Relaxed structures from a DFT study of gaseous AlH2(OH); name: dihydrido(hydroxo)aluminium

They can include metastable forms and fragments. An ion may have rearranged or come apart. Learned potentials proposed many of the starting structures.

The neutral form of AlH2(OH) (1 Al, 3 H and 1 O atoms, singlet), relaxed in ωB97X-D3(BJ):
5
pbc="F F F"
Al 0.132 0.437 -0.234
H 0.359 0.828 -1.742
H 0.292 1.442 0.976
O -0.311 -1.176 0.064
H -0.473 -1.532 0.937

The cation of AlH2(OH) (1 Al, 3 H and 1 O atoms, charge +1, doublet), relaxed in ωB97X-D3(BJ):
5
pbc="F F F"
Al 0.134 0.442 0.341
H 0.32 0.784 -1.68
H 0.588 1.835 0.848
O -0.372 -1.078 0.273
H -0.671 -1.983 0.218

The anion of AlH2(OH) (1 Al, 3 H and 1 O atoms, charge -1, doublet), relaxed in ωB97X-D3(BJ):
5
pbc="F F F"
Al 0.459 0.316 -0.243
H 0.169 0.644 -1.812
H 0.135 1.602 0.724
O -0.472 -1.128 0.221
H -0.291 -1.434 1.11
